Relaxed structures: AuHf on amorphous Al2O3

The learned potential PET-MAD made the oxide and the electrode by melting and quenching. DFT then relaxed the atoms toward forces of 0.1 eV/Å.

A periodic stack of oxide and electrode (Al58Au31Hf31O87), relaxed in r2SCAN:
207
Lattice="10.5 0 0 0 10.5 0 0 0 27.7578" pbc="T T T"
Al 2.003 6.224 0.097
Al 2.602 9.246 0.097
O 8.454 2.374 0.174
O 3.964 10.218 0.303
O 8.449 8.29 0.42
Al 1.137 3.034 0.461
O 0.349 6.582 0.459
O 6.019 6.655 0.454
Al 7.982 10.086 0.511
O 2.906 2.487 0.691
O 8.578 5.76 0.748
Al 4.291 1.309 0.766
Al 4.706 5.727 1.175
O 0.485 1.302 1.31
O 10.209 3.845 1.27
Al 7.102 7.661 1.382
O 1.612 9.006 1.449
O 3.088 6.271 1.592
O 6.578 9.297 1.588
Al 10.044 5.557 1.925
O 8.255 0.556 2.014
Al 8.885 2.273 1.951
O 5.456 1.332 2.105
O 7.509 3.328 2.49
O 5.411 4.895 2.511
Al 6.538 10.493 2.858
Al 0.461 0.834 3.017
O 7.022 6.93 3.002
Al 7.295 5.055 3.072
O 0.683 6.128 3.129
Al 1.689 9.175 3.116
Al 2.365 6.317 3.21
Al 6.115 2.511 3.28
O 9.999 2.211 3.489
O 9.002 5.335 3.453
O 2.14 0.378 3.579
O 10.498 9.676 3.613
O 2.494 7.907 4.025
O 5.67 9.297 4.143
O 6.878 1.173 4.211
O 4.703 2.958 4.242
Al 4.796 4.766 4.205
O 2.997 4.994 4.151
Al 6.247 7.624 4.425
O 6.622 4.495 4.639
Al 9.956 5.875 4.895
O 4.988 6.458 4.899
Al 10.321 2.823 5.151
Al 10.255 9.226 5.322
Al 2.199 0.614 5.376
O 0.524 4.481 5.428
O 0.055 7.475 5.501
O 1.089 1.836 5.702
Al 4.965 9.841 5.731
O 3.918 0.785 5.812
Al 2.284 4.685 5.787
Al 2.187 7.952 5.825
Al 7.516 1.189 5.885
O 8.717 2.6 5.853
O 7.14 7.763 5.941
O 8.861 10.109 5.939
Al 4.613 2.473 5.953
Al 7.515 3.903 6.041
O 1.452 9.576 5.953
O 8.528 5.403 6.234
O 3.996 8.478 6.367
O 6.322 2.583 6.485
O 3.506 3.686 6.507
O 2.656 6.339 6.46
Al 4.441 6.735 6.589
O 6.404 10.359 6.587
Al 7.701 9.2 6.943
Al 7.601 6.498 7.303
O 5.79 5.935 7.499
O 8.147 7.988 8.141
Au 10.485 1.618 8.764
Au 7.612 0.643 9.003
Au 3.085 2.736 9.196
Hf 5.646 5.349 9.498
Au 8.334 5.109 9.699
Au 0.218 6.5 9.909
Au 4.966 7.886 10.043
Hf 7.796 8.47 10.145
Au 2.966 5.46 10.155
Hf 0.664 3.763 10.312
Hf 1.976 0.538 10.455
Au 6.638 2.923 10.614
Au 10.36 9.148 10.943
Hf 5.9 0.263 11.241
Hf 9.1 1.216 11.152
Hf 4.048 3.213 11.685
Au 3.533 9.343 11.851
Hf 1.839 7.289 11.95
Au 9.034 3.766 12.262
Hf 9.09 6.573 12.284
Au 1.435 2.192 12.532
Hf 5.894 7.691 12.535
Au 6.465 4.943 12.816
Au 3.675 5.578 13.094
Hf 8.15 9.568 13.132
Hf 0.877 9.976 13.269
Hf 6.792 2.092 13.421
Hf 0.882 4.74 13.509
Hf 3.893 0.789 13.613
Au 9.582 1.646 14.126
Hf 3.35 8.113 14.701
Au 5.75 9.581 14.742
Hf 0.267 7.35 14.819
Au 4.577 3.27 14.925
Hf 8.476 4.887 14.954
Au 7.948 7.658 15.189
Hf 5.62 5.913 15.288
Hf 1.793 2.331 15.43
Au 2.037 10.191 15.8
Au 7.413 1.055 15.92
Hf 2.787 5.294 15.885
Hf 9.738 9.971 15.974
Au 0.156 4.829 16.528
Hf 4.54 1.2 16.728
Hf 9.654 2.362 17.037
Au 6.805 3.593 16.971
Au 1.513 7.841 17.313
Hf 6.455 9.103 17.38
Au 4.248 6.823 17.617
Au 7.06 6.41 17.672
Au 2.196 2.92 18.131
Au 3.762 9.416 18.254
Hf 1.278 0.334 18.409
Hf 9.558 7.588 18.513
Au 8.959 10.392 18.549
Hf 4.641 3.967 18.716
Au 6.528 1.198 18.756
Hf 8.73 4.597 18.786
Hf 1.573 5.522 18.834
Au 9.83 2.362 20.038
Hf 4.236 0.837 20.143
Al 6.52 6.186 20.082
O 4.888 5.396 20.244
O 9.472 7.778 20.545
O 4.665 2.826 20.606
O 7.802 5.047 20.683
O 2.083 5.966 20.677
Au 1.639 1.089 20.982
Al 7.799 1.065 20.997
O 6.577 7.732 20.999
Al 0.447 6.838 21.144
Al 3.627 5.449 21.567
Al 8.202 8.41 21.637
Al 9.055 4.204 21.714
O 7.965 10.083 21.876
Al 5.22 8.313 22.023
O 4.579 10.008 21.962
O 10.361 5.398 22.091
Al 5.431 3.113 22.172
O 3.832 7.151 22.211
O 6.907 2.118 22.338
O 1.012 7.855 22.503
O 5.236 4.786 22.746
O 2.601 4.43 22.754
O 8.686 7.628 23.18
O 4.331 2.173 23.267
Al 3.937 0.352 23.395
O 8.714 3.817 23.377
Al 0.947 4.903 23.389
Al 2.471 7.325 23.469
O 6.008 7.757 23.506
Al 2.608 2.848 23.815
Al 7.841 2.435 23.854
Al 5.332 6.131 23.889
O 2.321 0.919 23.983
Al 10.263 7.643 24.053
O 0.911 3.329 24.167
O 1.094 6.384 24.379
O 2.86 8.838 24.448
O 3.768 6.452 24.644
Al 7.544 7.629 24.603
O 10.49 9.438 24.557
O 9.123 1.516 24.768
O 4.897 0.335 24.91
Al 1.616 10.059 24.866
O 7.552 9.42 25.045
O 6.629 2.464 25.149
Al 4.907 2.1 25.216
O 6.577 6.093 25.203
Al 9.067 10.286 25.285
Al 10.201 2.928 25.377
O 3.462 3.128 25.375
O 9.15 7.299 25.618
Al 3.824 7.843 25.684
Al 6.047 9.902 25.908
O 9.569 4.308 26.161
O 5.326 8.395 26.198
O 1.619 10.14 26.637
O 0.642 2.161 26.697
Al 6.142 5.54 26.799
Al 6.886 2.3 27.023
O 2.739 7.631 27.045
O 9.387 10.353 27.039
O 6.827 0.434 27.117
O 5.018 2.269 27.123
Al 3.481 3.579 27.088
O 6.984 4.114 27.215
O 4.489 5.014 27.316
Al 9.372 7.028 27.354
Al 0.38 0.597 27.461
O 1.952 4.51 27.452
Al 8.736 4.138 27.643

A periodic stack of oxide and electrode (Al58Au31Hf31O87), relaxed in r2SCAN:
207
Lattice="10.5 0 0 0 10.5 0 0 0 27.4219" pbc="T T T"
O 2.385 1.537 0.283
O 7.119 2.223 0.269
O 6.777 7.304 0.56
O 2.173 9.578 0.576
Al 2.13 7.726 0.734
Al 8.245 0.942 0.796
Al 0.288 9.726 0.892
O 5.105 3.389 1.122
O 4.06 7.864 1.087
O 0.324 2.908 1.227
Al 6.918 3.904 1.175
Al 1.44 4.382 1.289
O 2.278 6.096 1.473
O 0.488 8.032 1.604
Al 2.446 0.534 1.689
O 10.394 5.12 2.008
O 8.661 0.355 2.343
O 6.642 5.301 2.349
Al 7.126 6.971 2.336
O 0.861 0.204 2.388
O 7.999 3.333 2.454
Al 9.729 3.523 2.45
Al 4.163 3.014 2.579
O 3.741 1.23 2.73
O 2.683 3.998 2.666
Al 10.423 6.75 2.669
Al 4.406 8.07 2.804
Al 2.654 5.708 3.149
O 8.716 7.071 3.13
O 6.126 8.21 3.19
Al 9.979 0.647 3.439
O 4.082 6.554 3.709
O 10.121 2.43 3.789
O 3.599 9.274 3.825
O 5.318 3.415 3.9
Al 7.114 4.203 3.92
O 1.23 6.455 3.864
Al 3.937 0.59 4.425
O 8.933 4.792 4.559
O 5.866 0.163 4.814
O 6.719 5.831 4.899
Al 8.424 6.531 4.937
Al 6.339 8.944 4.854
O 9.898 10.223 4.891
O 3.005 2.355 4.977
O 7.613 2.779 5.147
Al 9.371 3.199 5.217
Al 5.041 6.241 5.255
Al 4.424 3.344 5.469
O 7.84 8.319 5.451
Al 3.295 8.718 5.577
Al 1.071 6.331 5.657
O 9.958 7.123 5.732
Al 6.728 1.428 5.839
O 1.16 4.599 5.876
O 5.027 8.008 5.869
Al 9.511 8.867 5.89
O 4.217 4.948 5.992
O 3.338 10.437 6.005
Al 1.631 2.955 6.113
O 2.246 7.528 6.137
O 10.435 2.264 6.333
O 5.173 2.059 6.439
O 7.893 0.801 7.023
Al 9.739 0.898 7.275
Al 3.858 1.057 7.332
O 10.126 9.604 7.392
O 2.602 2.391 7.497
Hf 5.103 8.009 8.442
Au 4.04 5.419 8.862
Hf 7.43 0.648 9.119
Au 7.722 8.218 9.123
Au 4.787 0.051 9.292
Au 5.711 3.092 9.294
Au 7.006 5.665 9.395
Hf 10.234 9.308 9.436
Hf 2.737 2.808 9.499
Au 10.004 1.605 9.666
Au 9.759 6.501 10.106
Au 2.074 0.081 10.157
Hf 1.991 6.17 10.58
Au 3.764 8.214 10.813
Hf 8.27 3.678 10.861
Au 0.601 3.867 10.883
Hf 5.029 4.912 11.339
Hf 6.429 8.917 11.378
Hf 5.568 1.681 11.622
Au 8.132 0.707 11.809
Au 0.959 8.654 12.01
Au 2.842 2.082 12.087
Hf 0.326 0.981 12.361
Au 7.452 6.101 12.382
Hf 10.289 6.262 12.884
Hf 3.48 10.129 12.902
Hf 2.386 4.383 13.125
Au 9.907 3.496 13.383
Au 8.711 8.623 13.425
Hf 2.982 7.168 13.497
Hf 7.122 3.313 13.704
Au 5.621 7.996 13.899
Hf 6.522 0.08 14.062
Au 5.021 5.18 14.131
Hf 4.426 2.134 14.653
Au 9.117 1.212 14.784
Hf 0.808 9.407 14.812
Hf 1.537 1.927 15.128
Au 0.722 5.262 15.248
Hf 7.565 6.454 15.167
Hf 4.004 9.577 15.769
Hf 9.152 3.82 16.109
Hf 3.259 4.592 16.186
Au 2.247 7.375 16.211
Au 8.599 9.376 16.244
Hf 6.195 3.849 16.577
Au 5.189 6.929 16.63
Au 6.446 0.933 16.667
Hf 9.993 7.152 16.851
Au 2.108 0.45 17.527
Hf 9.842 0.972 17.5
Au 1.462 3.124 17.709
Hf 4.275 2.174 17.947
Hf 7.117 8.336 18.223
Au 7.696 5.681 18.349
Au 7.9 2.742 18.438
Au 4.674 9.555 18.369
Au 2.135 5.704 18.654
Hf 2.043 8.487 18.679
Hf 4.838 5.392 18.912
Hf 10.02 4.292 19.131
Au 10.186 7.034 19.513
Al 3.235 0.348 20.205
O 4.612 1.788 20.185
O 7.563 8.49 20.24
O 7.449 0.665 20.545
O 2.044 9.489 20.509
Al 8.789 2.016 20.741
O 9.915 0.562 20.767
O 4.738 4.39 20.775
O 10.203 3.337 20.9
Al 7.539 6.809 21.036
Al 8.514 9.8 21.009
Al 5.829 0.804 21.108
O 2.324 1.691 21.101
O 4.614 9.986 21.222
Al 3.721 2.963 21.261
O 5.559 6.981 21.397
Al 0.63 9.97 21.38
O 9.979 8.659 21.605
Al 1.172 2.896 21.679
O 2.382 4.164 21.89
O 7.289 5.039 21.899
Al 5.567 5.313 21.99
Al 4.696 8.418 22.03
O 8.445 2.376 22.57
O 6.106 1.347 22.734
O 7.978 7.298 22.792
O 8.216 9.942 22.759
Al 8.235 4.081 23.036
O 4.064 2.783 23.07
O 3.245 8.352 23.111
O 1.051 10.267 23.107
Al 9.249 8.484 23.255
O 0.762 2.565 23.37
Al 3.272 4.315 23.405
O 5.622 8.707 23.538
Al 7.746 0.956 23.566
O 4.8 5.242 23.6
O 9.636 4.734 23.925
Al 1.752 8.829 23.9
Al 0.437 1.044 24.178
Al 5.124 1.787 24.165
Al 6.977 7.818 24.17
O 0.273 7.905 24.183
Al 0.556 3.908 24.49
O 7.326 4.126 24.596
O 2.119 4.796 24.632
Al 4.202 9.2 24.558
O 4.043 0.491 24.711
O 9.302 0.678 24.696
O 6.616 0.914 25.029
O 8.325 8.639 24.977
Al 5.716 4.873 25.173
O 6.609 6.542 25.372
O 2.579 9.233 25.401
O 1.406 1.243 25.59
O 5.075 3.168 25.577
Al 8.787 4.424 25.673
O 10.188 3.328 25.948
Al 0.096 7.419 25.899
Al 9.014 10.01 26.036
O 5.235 8.787 26.053
O 9.355 6.192 26.194
Al 2.891 0.412 26.265
Al 2.653 5.415 26.282
Al 6.075 10.347 26.335
O 4.395 5.871 26.362
O 1.689 6.916 26.542
Al 7.726 6.484 26.759
O 10.216 8.901 26.752
O 4.756 0.71 27.143
Al 0.75 2.194 27.067
Al 5.384 2.346 27.142
O 1.994 4.068 27.104
O 7.566 4.744 27.119
Al 5.114 7.374 27.133
O 7.605 10.126 27.163
O 9.913 0.736 27.414

A periodic stack of oxide and electrode (Al58Au31Hf31O87), relaxed in r2SCAN:
207
Lattice="10.5 0 0 0 10.5 0 0 0 27.8531" pbc="T T T"
O 8.733 8.732 0.153
O 0.87 0.904 0.427
O 6.402 0.318 0.475
O 6.128 7.737 0.523
O 8.599 2.127 0.646
Al 6.82 6.17 0.746
Al 7.033 9.178 0.822
Al 9.781 7.465 0.895
Al 3.761 6.298 1.248
Al 2.447 1.645 1.365
Al 10.123 1.695 1.367
O 5.32 5.296 1.381
Al 2.326 8.986 1.556
O 8.344 6.669 1.754
O 0.812 7.948 1.808
Al 7.442 1.195 1.888
O 3.472 3.007 1.986
O 3.592 7.875 2.239
O 2.662 0.096 2.299
O 6.364 2.473 2.337
Al 5.146 3.66 2.291
O 2.51 5.464 2.284
O 0.963 2.35 2.461
O 7.35 9.847 2.491
O 9.218 1.136 2.808
Al 1.415 6.66 3.001
Al 2.758 3.854 3.405
O 10.383 5.92 3.376
Al 8.647 6.302 3.429
O 4.496 4.39 3.816
Al 0.029 1.6 3.896
Al 2.711 0.473 4.042
O 8.338 4.7 4.135
Al 3.965 8.005 4.094
Al 7.27 9.132 4.099
O 2.113 7.562 4.339
O 5.813 8.126 4.283
O 3.077 2.157 4.429
O 8.434 7.747 4.393
O 1.017 0.285 4.585
O 1.624 4.57 4.649
Al 10.236 4.609 4.608
O 3.725 9.715 4.71
O 10.252 2.869 5.019
Al 4.775 5.036 5.402
O 7.268 10.392 5.437
O 4.199 6.735 5.483
O 5.802 2.497 5.702
Al 4.103 2.328 5.91
Al 7.863 4.59 5.902
O 6.379 5.572 5.893
O 10.473 8.411 5.935
Al 5.844 7.376 5.981
Al 1.594 7.625 6.038
O 9.453 5.619 6.081
Al 9.054 7.416 6.23
Al 0.614 10.06 6.217
Al 7.131 1.571 6.268
O 3.689 4.029 6.404
Al 2.029 4.575 6.382
O 8.265 2.934 6.505
Al 3.768 9.857 6.547
O 7.427 7.956 6.704
O 2.15 9.175 6.732
O 10.215 0.812 6.914
O 3.659 1.011 6.898
Al 10.015 2.525 6.901
O 5.195 8.907 6.914
O 1.615 6.17 6.977
Al 6.841 9.574 7.066
O 0.758 3.771 7.279
O 7.117 0.621 7.842
Hf 0.212 5.441 8.565
Au 7.889 5.324 8.818
Au 5.963 3.237 8.968
Au 9.332 7.823 9.073
Au 1.663 8.435 9.297
Au 3.122 2.089 9.588
Au 4.441 7.839 9.747
Au 9.837 2.883 9.776
Hf 7.662 0.954 9.85
Au 0.353 0.362 10.113
Hf 4.684 5.005 10.625
Au 2.166 5.913 10.696
Hf 7.056 7.132 10.803
Hf 2.96 10.203 11.039
Hf 7.582 3.864 11.122
Au 10.014 5.325 11.325
Au 5.714 9.903 11.28
Hf 1.652 3.424 11.549
Hf 0.239 8.002 11.535
Au 8.54 9.458 11.513
Hf 4.987 2.214 11.566
Hf 4.231 7.406 12.435
Hf 0.226 0.606 12.814
Hf 7.496 1.03 13.052
Au 9.386 3.127 13.059
Hf 6.334 5.471 13.344
Au 2.702 1.621 13.467
Hf 3.716 4.428 13.581
Au 2.072 9.051 13.569
Hf 1.529 6.252 13.756
Hf 6.954 8.368 13.754
Hf 9.169 6.007 13.922
Hf 4.654 10.288 13.86
Au 5.739 2.595 14.343
Hf 0.953 3.321 14.913
Hf 9.864 8.689 14.95
Au 9.389 1.083 15.186
Hf 4.614 7.267 15.38
Hf 8.119 3.636 15.698
Hf 1.535 0.244 15.822
Hf 6.897 0.061 16.046
Hf 3.951 2.302 16.321
Au 5.63 4.776 16.268
Au 2.778 4.957 16.286
Hf 7.622 6.934 16.294
Au 2.117 7.855 16.363
Hf 0.088 5.854 16.606
Au 4.258 9.838 16.601
Au 6.745 2.336 17.802
Au 0.039 9.086 17.756
Hf 9.481 1.247 17.965
Au 1.698 1.884 18.07
Au 7.861 9.185 18.182
Au 9.059 4.005 18.282
Au 5.417 7.765 18.283
Au 4.382 1.242 18.738
Au 9.121 6.723 18.746
Hf 2.483 9.68 18.746
Au 4.247 4.017 18.822
Au 1.222 4.487 18.806
Hf 3.096 6.522 18.874
Hf 6.567 5.288 19.027
O 9.333 1.194 19.988
Al 8.49 10.081 20.463
Al 8.158 2.352 20.69
O 2.426 9.854 20.855
O 6.939 3.674 20.983
O 6.874 6.148 20.965
O 3.064 6.591 20.966
O 10.154 9.463 21.039
O 7.319 0.79 21.251
O 4.699 1.508 21.292
Al 3.436 8.392 21.316
O 5.219 8.97 21.31
Al 5.222 3.3 21.397
O 1.275 1.799 21.506
Al 0.928 0.006 21.575
O 9.566 6.28 21.575
Al 6.492 7.738 21.636
Al 3.036 1.955 21.743
O 9.261 3.445 21.671
O 3.41 3.69 21.746
Al 8.206 5.032 21.676
O 7.956 8.683 21.671
Al 5.756 0.152 21.773
Al 9.589 8.006 21.856
Al 2.761 5.285 22.159
Al 0.393 3.211 22.256
O 1.066 4.875 22.586
O 3.17 8.224 23.037
O 5.473 3.114 23.279
O 0.807 10.278 23.317
O 3.123 1.419 23.444
Al 10.206 5.919 23.36
O 6.111 7.387 23.38
O 10.448 7.725 23.427
O 5.606 0.167 23.514
O 8.342 5.429 23.474
O 3.811 5.617 23.614
O 0.51 2.604 23.921
Al 4.355 7.324 23.934
Al 4.742 1.671 24.233
Al 1.619 1.033 24.271
Al 4.879 4.373 24.411
Al 1.023 8.792 24.449
Al 7.188 6.366 24.457
O 0.077 5.343 25.086
Al 5.742 9.745 25.053
O 5.971 5.423 25.195
O 4.014 3.108 25.295
O 2.223 9.94 25.319
O 1.825 7.412 25.442
O 4.574 8.351 25.419
Al 0.358 3.503 25.459
O 7.316 9.471 25.63
O 8.407 6.986 25.66
O 5.014 0.691 25.781
O 10.372 9.419 25.922
O 1.428 1.728 25.953
Al 8.738 8.725 26.175
O 9.309 3.636 26.322
Al 9.202 5.523 26.419
Al 3.047 8.34 26.359
Al 2.822 2.776 26.487
O 1.747 4.196 26.546
Al 1.503 6.027 26.542
Al 1.22 10.454 26.763
O 6.276 2.818 27.117
Al 5.364 1.395 27.346
Al 7.879 3.308 27.364
O 10.436 6.348 27.506
O 3.004 6.677 27.517
O 7.819 5.106 27.602
O 3.534 1.731 27.731
O 2.377 9.319 27.703

A periodic stack of oxide and electrode (Al58Au31Hf31O87), relaxed in r2SCAN:
207
Lattice="10.5 0 0 0 10.5 0 0 0 27.3739" pbc="T T T"
O 7.963 0.317 0.041
Al 4.65 5.028 0.184
O 5.069 3.236 0.391
Al 7.467 6.887 0.442
O 5.679 6.401 0.503
O 2.929 5.157 0.697
O 4.331 0.592 0.78
O 3.563 8.318 0.758
Al 1.954 7.398 0.983
Al 2.709 9.99 0.974
O 0.463 6.21 1.116
Al 0.494 1.932 1.166
Al 6.651 3.055 1.293
O 6.887 8.452 1.328
O 1.321 3.367 1.613
Al 5.146 7.935 1.61
Al 8.266 0.525 1.731
O 1.901 0.956 1.719
O 1.289 8.947 1.676
O 6.721 1.4 2.122
O 9.56 1.698 2.206
O 8.171 6.542 2.169
Al 1.898 4.943 2.268
Al 5.12 0.623 2.378
O 6.61 4.317 2.424
O 9.086 9.635 2.353
Al 9.878 6.153 2.55
O 2.498 6.635 2.598
Al 8.046 8.286 2.732
O 4.974 9.427 2.73
Al 2.49 2.312 2.86
O 3.094 3.982 3.228
O 5.381 7.038 3.203
Al 0.397 9.036 3.276
O 4.076 1.546 3.447
O 0.377 5.097 3.544
Al 6.416 5.612 3.535
O 9.77 7.614 3.625
Al 10.051 1.386 3.889
O 1.172 2.081 4.073
Al 2.929 7.166 4.198
Al 5.54 8.739 4.308
O 1.748 8.477 4.367
O 7.372 8.469 4.378
O 0.027 10.297 4.456
O 8.582 1.204 4.887
Al 3.674 4.346 4.851
O 5.337 4.922 4.892
O 7.644 5.955 4.946
O 5.668 10.47 4.98
O 2.536 5.701 5.203
Al 8.832 7.39 5.225
O 4.048 8.226 5.184
Al 4.423 1.367 5.295
Al 0.779 5.167 5.318
Al 7.061 0.782 5.662
O 3.386 2.841 5.688
Al 2.607 9.235 5.731
O 2.895 0.457 5.754
Al 1.764 1.977 5.774
O 0.787 3.604 6.142
O 10.248 6.401 6.079
Al 9.592 10.492 6.066
O 6.007 2.114 6.155
Al 6.539 5.221 6.174
O 9.458 8.718 6.318
O 0.289 1.207 6.712
O 7.94 0.279 7.14
O 1.714 8.583 7.129
Al 0.093 7.699 7.356
Al 10.493 2.79 7.554
O 8.793 3.244 7.751
Hf 6.824 2.662 7.974
Au 6.463 5.445 8.519
Au 5.264 7.945 8.529
Au 4.666 0.101 8.947
Au 4.127 2.895 8.914
Hf 2.549 8.629 9.037
Hf 7.375 10.048 9.035
Au 1.381 3.807 9.346
Hf 9.107 4.589 9.394
Hf 3.762 5.542 9.412
Au 8.865 7.466 9.475
Hf 10.297 9.824 10.1
Hf 0.897 6.512 10.357
Hf 2.518 1.043 10.461
Au 8.609 1.676 10.596
Hf 6.528 7.151 10.88
Hf 5.733 1.858 11.027
Au 7.02 4.259 10.993
Au 3.099 3.663 11.675
Au 3.771 6.825 11.684
Hf 4.719 9.659 11.669
Hf 0.298 3.47 11.914
Hf 1.932 8.932 12.143
Au 0.192 0.748 12.367
Hf 8.995 5.886 12.495
Au 9.715 8.502 12.491
Hf 7.66 10.347 12.607
Hf 5.288 4.682 12.987
Au 1.351 6.261 13.129
Hf 8.092 2.961 13.364
Hf 2.982 1.054 13.493
Au 6.883 7.9 13.485
Au 5.653 1.421 13.767
Hf 4.261 7.614 14.285
Hf 2.343 4.067 14.468
Au 0.26 2.071 14.839
Au 10.064 4.713 14.771
Au 7.261 5.187 14.847
Hf 10.492 9.88 14.977
Au 9.336 7.415 15.098
Au 8.081 1.018 15.38
Au 2.697 9.358 15.598
Au 4.364 5.266 15.675
Hf 5.907 2.983 15.993
Hf 1.446 6.787 15.999
Hf 5.533 10.174 15.956
Au 6.733 7.584 16.313
Hf 2.608 1.701 16.407
Au 8.651 3.389 17.247
Au 0.966 3.972 17.17
Au 8.345 9.583 17.39
Hf 9.156 6.132 17.546
Hf 4.419 7.24 17.653
Hf 10.375 1.078 17.835
Au 6.356 5.167 17.823
Au 0.469 8.805 17.79
Hf 3.515 4.167 18.07
Au 4.638 1.72 18.272
Hf 2.93 9.965 18.366
Hf 7.332 1.426 18.537
Au 2.011 6.47 18.642
Au 5.68 9.545 18.587
O 9.141 6.304 19.578
O 10.398 0.862 19.994
O 2.676 10.487 20.398
O 7.675 1.949 20.533
Al 0.909 9.988 20.528
Al 3.66 1.749 20.708
Al 9.521 7.651 20.707
Al 9.296 5.008 20.786
O 0.666 8.245 20.929
Al 9.367 1.794 21.026
O 4.988 3.076 21.114
O 10.075 3.411 21.051
O 0.805 5.674 21.092
O 8.427 8.858 21.169
O 7.619 4.564 21.345
O 2.569 3.159 21.374
Al 6.671 3.083 21.518
O 5.976 7.361 21.509
Al 1.126 4.055 21.675
Al 1.838 7.063 21.763
O 3.263 8.225 21.94
Al 4 4.183 22.094
O 3.201 5.776 22.097
O 9.098 6.324 22.108
Al 7.06 8.639 22.181
Al 7.08 6.052 22.28
O 1.192 10.393 22.322
O 3.934 0.921 22.428
Al 2.949 9.916 22.417
Al 4.489 6.994 22.48
O 9.222 1.097 22.688
O 5.582 5.148 22.733
O 6.521 10.082 22.891
O 6.548 2.246 23.145
O 0.554 4.44 23.329
Al 7.577 0.815 23.406
Al 10.256 6.08 23.475
O 1.029 7.315 23.506
O 7.319 7.412 23.541
Al 0.186 0.537 23.561
Al 4.818 1.878 23.647
O 4.14 3.497 23.763
O 2.966 9.344 24.228
O 4.76 6.884 24.297
O 0.86 1.935 24.463
Al 4.987 5.029 24.502
Al 0.134 3.557 24.78
Al 1.432 8.46 24.886
O 9.512 5.75 25.002
Al 6.371 7.362 25.039
O 0.452 9.987 24.963
O 7.962 0.497 25.09
O 8.968 3.144 25.173
O 4.645 1.149 25.311
O 6.591 5.315 25.354
Al 4.057 9.91 25.489
O 5.628 9.133 25.694
Al 1.312 0.958 25.936
Al 8.123 4.579 25.946
O 3.95 4.786 25.936
O 0.822 4.481 26.167
Al 7.284 9.675 26.231
Al 8.6 1.722 26.345
O 7.645 7.908 26.272
O 1.183 7.424 26.383
O 2.546 10.257 26.547
O 2.545 2.38 26.581
Al 10.418 6.054 26.631
Al 2.431 4.149 26.676
O 10.398 1.495 26.946
Al 4.203 1.874 26.935
O 7.717 3.055 27.241
O 8.697 5.656 27.257
